Relaxed crystal structures

La2NiBeI (P-6m2), relaxed in r2SCAN+rVV10:
{"group": "P-6m2", "cell": {"a": 4.086, "c": 8.796}, "sites": [["La", "2g", 0, 0, 0.2068], ["Ni", "1c", "1/3", "2/3", 0], ["Be", "1e", "2/3", "1/3", 0], ["I", "1d", "1/3", "2/3", 0.5]]}

La2Ru2I (P-6m2), relaxed in r2SCAN+rVV10:
{"group": "P-6m2", "cell": {"a": 4.324, "c": 8.862}, "sites": [["La", "2g", 0, 0, 0.2112], ["Ru", "1c", "1/3", "2/3", 0], ["Ru", "1e", "2/3", "1/3", 0], ["I", "1d", "1/3", "2/3", 0.5]]}

La2Ru2Cl (P-6m2), relaxed in r2SCAN+rVV10:
{"group": "P-6m2", "cell": {"a": 4.289, "c": 8.179}, "sites": [["La", "2g", 0, 0, 0.2301], ["Ru", "1c", "1/3", "2/3", 0], ["Ru", "1e", "2/3", "1/3", 0], ["Cl", "1d", "1/3", "2/3", 0.5]]}

La2Rh2Cl (P-6m2), relaxed in r2SCAN+rVV10:
{"group": "P-6m2", "cell": {"a": 4.26, "c": 8.115}, "sites": [["La", "2g", 0, 0, 0.232], ["Rh", "1c", "1/3", "2/3", 0], ["Rh", "1e", "2/3", "1/3", 0], ["Cl", "1d", "1/3", "2/3", 0.5]]}

CaLa2Ru2 (P-6m2), relaxed in PBE:
{"group": "P-6m2", "cell": {"a": 4.285, "c": 10.302}, "sites": [["La", "2g", 0, 0, 0.186], ["Ru", "1c", "1/3", "2/3", 0], ["Ru", "1e", "2/3", "1/3", 0], ["Ca", "1d", "1/3", "2/3", 0.5]]}

LiLa (P-6m2), relaxed in PBE:
{"group": "P-6m2", "cell": {"a": 3.493, "c": 5.744}, "sites": [["La", "1a", 0, 0, 0], ["Li", "1d", "1/3", "2/3", 0.5]]}

La2Ru2Br (P-6m2), relaxed in r2SCAN+rVV10:
{"group": "P-6m2", "cell": {"a": 4.305, "c": 8.459}, "sites": [["La", "2g", 0, 0, 0.2215], ["Ru", "1c", "1/3", "2/3", 0], ["Ru", "1e", "2/3", "1/3", 0], ["Br", "1d", "1/3", "2/3", 0.5]]}

BaLa2Be3Si3 (P-6m2), relaxed in r2SCAN+rVV10:
{"group": "P-6m2", "cell": {"a": 4.032, "c": 13.762}, "sites": [["Ba", "1a", 0, 0, 0], ["La", "2g", 0, 0, 0.3386], ["Be", "2h", "1/3", "2/3", 0.187], ["Si", "2i", "2/3", "1/3", 0.1831], ["Si", "1d", "1/3", "2/3", 0.5], ["Be", "1f", "2/3", "1/3", 0.5]]}

LaBeAl (P-6m2), relaxed in PBE:
{"group": "P-6m2", "cell": {"a": 4.18, "c": 4.486}, "sites": [["La", "1a", 0, 0, 0], ["Be", "1d", "1/3", "2/3", 0.5], ["Al", "1f", "2/3", "1/3", 0.5]]}

KLa2Ru2Cl2 (Amm2), relaxed in r2SCAN+rVV10:
{"group": "Amm2", "cell": {"a": 12.081, "b": 4.287, "c": 7.296}, "sites": [["K", "2a", 0, 0, 0], ["La", "4c", 0.3384, 0, 0.3255], ["Ru", "2b", 0.5, 0, 0.008], ["Ru", "2b", 0.5, 0, 0.6402], ["Cl", "4c", 0.1581, 0, 0.6639]]}

La2Ru2Br (Amm2), no spin, relaxed in r2SCAN+rVV10:
{"group": "Amm2", "cell": {"a": 8.556, "b": 4.306, "c": 7.314}, "sites": [["La", "4c", 0.2737, 0, 0.3255], ["Ru", "2b", 0.5, 0, 0.0087], ["Ru", "2b", 0.5, 0, 0.6421], ["Br", "2a", 0, 0, 0.6676]]}

La2Ni2Br (P-6m2), relaxed in PBE:
{"group": "P-6m2", "cell": {"a": 4.104, "c": 8.569}, "sites": [["La", "2g", 0, 0, 0.2173], ["Ni", "1c", "1/3", "2/3", 0], ["Ni", "1e", "2/3", "1/3", 0], ["Br", "1d", "1/3", "2/3", 0.5]]}

La2Ni2Cl (P-6m2), relaxed in r2SCAN+rVV10:
{"group": "P-6m2", "cell": {"a": 4.018, "c": 8.232}, "sites": [["La", "2g", 0, 0, 0.2281], ["Ni", "1c", "1/3", "2/3", 0], ["Ni", "1e", "2/3", "1/3", 0], ["Cl", "1d", "1/3", "2/3", 0.5]]}
